Relaxed surfaces of C3H5NBr (P-1)

Miller indices refer to the conventional cell with roughly a = 4.4 Å, b = 6.1 Å, c = 8.7 Å, alpha = 103.6°, beta = 104.6°, gamma = 101.4°. A slab's termination, or an adsorbate's site, needn't be the most stable one. Unless it was free, the lattice is the bulk crystal's, which may come from another functional.

A (10-1) slab (6 Br, 18 C, 30 H and 6 N atoms), relaxed in r2SCAN+rVV10:
60
Lattice="6.0872 0 0 -2.9199 8.0984 0 0 0 26.155" pbc="T T F"
Br 0.185 4.55 6.972
H 2.378 5.053 7.494
H 4.101 5.1 7.564
H -0.997 7.187 7.617
N 3.213 5.33 8.056
C -1.877 7.579 8.113
H 1.777 1.498 8.264
C 3.144 6.744 8.405
C 0.962 0.818 8.477
H -0.156 3.313 8.68
H 3.165 4.738 8.919
C 2 7.202 9.039
C -0.173 1.276 9.131
H 1.176 6.527 9.245
C 4.847 0.438 9.415
N -0.228 2.673 9.525
H 3.972 0.818 9.932
H 4.987 2.905 10.03
H 0.597 2.929 10.107
Br 2.758 3.351 10.675
Br -0.54 5.737 11.198
H 1.663 6.084 11.817
H 3.361 6.152 11.922
H 1.181 0.157 12.036
N 2.471 6.377 12.407
C 0.273 0.537 12.492
H 0.977 2.564 12.645
C 2.374 7.789 12.749
C 0.157 1.88 12.83
H -1.047 4.349 12.893
C 4.118 0.143 13.325
H 2.401 5.772 13.262
C 5.067 2.333 13.406
H 0.377 7.557 13.51
C 4.001 1.486 13.663
N -1.117 3.745 13.748
H 3.094 1.866 14.119
H 4.081 3.969 14.233
H -0.308 4.037 14.338
Br 1.894 4.384 14.958
Br -1.404 6.77 15.48
H 0.758 7.192 16.048
H 2.455 7.217 16.125
H 0.302 1.205 16.223
N 1.583 7.448 16.63
C 5.515 1.585 16.74
H 0.178 3.594 16.91
C 4.447 0.747 17.024
C -0.646 2.92 17.116
H -1.811 5.383 17.236
H 1.511 6.809 17.475
C 3.312 1.205 17.678
C 4.297 3.377 17.75
H 2.497 0.524 17.891
C 3.231 2.542 18.042
N 4.228 4.791 18.099
H 2.351 2.935 18.538
H 3.341 5.021 18.591
H -1.023 5.068 18.661
Br 1.169 5.572 19.183

A (11-2) slab (8 Br, 24 C, 40 H and 8 N atoms), relaxed in r2SCAN+rVV10:
80
Lattice="8.2375 0 0 1.6947 8.529 0 0 0 27.4475" pbc="T T F"
Br 1.48 4.131 7.051
H 8.292 3.321 8.224
H 2.204 5.336 8.524
H 5.986 0.731 8.752
H 6.697 3.037 8.808
C 7.019 0.453 8.93
H 8.318 6.864 8.904
N 7.68 2.833 8.982
C 9.067 7.64 9.025
C 8.001 1.422 9.058
C 1.095 1.087 9.26
H 1.841 1.869 9.321
C 2.156 7.311 9.258
N 2.526 5.916 9.377
C 3.141 8.281 9.364
H 3.549 5.807 9.482
H 4.172 7.988 9.525
H 7.95 3.309 9.869
Br 5.828 5.481 9.903
H 2.073 5.461 10.195
H 7.368 6.487 11.393
H 4.706 4.412 11.454
Br 0.985 3.985 11.656
H 2.733 1.686 11.932
H 5.22 7.855 11.907
C 4.233 0.14 12.021
C 3.79 1.458 12.033
C 4.72 2.474 12.198
N 4.283 3.862 12.246
H 3.25 3.955 12.196
N 7.713 7.018 12.219
C 7.28 8.409 12.179
C 6.517 0.896 12.324
C 6.076 2.213 12.332
H 8.744 6.933 12.287
H 7.57 0.666 12.442
H 6.785 3.024 12.452
Br 2.808 6.957 12.891
H 7.296 6.518 13.041
H 4.646 4.336 13.101
H 4.316 7.894 14.347
H 1.665 5.712 14.406
Br 6.153 5.273 14.557
H 0.482 0.676 14.996
H 7.934 3.035 15.006
C 1.19 1.488 15.116
C 0.75 2.805 15.123
C 2.547 1.227 15.249
N 1.248 5.212 15.229
H 8.455 5.297 15.161
N 4.678 8.368 15.201
C 1.681 3.821 15.268
H 5.711 8.275 15.252
C 3.477 2.243 15.414
C 3.033 3.561 15.426
H 4.533 2.015 15.515
H 3.741 4.375 15.541
Br 7.976 8.245 15.792
H 4.256 7.818 15.994
H 1.593 5.743 16.054
H 6.888 6.768 17.252
Br 3.134 6.749 17.544
H 7.554 0.392 17.579
H 4.789 4.242 17.923
H 5.412 6.423 17.966
H 5.426 1.832 18.127
C 5.82 3.949 18.083
N 6.436 6.314 18.071
C 6.171 2.614 18.188
C 6.805 4.919 18.19
C 7.503 2.279 18.39
C 8.132 4.59 18.422
N 7.824 0.868 18.465
C 8.485 3.248 18.518
H 8.881 5.366 18.543
H 0.57 0.664 18.639
H 1.28 2.97 18.696
H 6.758 6.894 18.924
H 7.212 0.38 19.223
Br 7.481 8.099 20.397
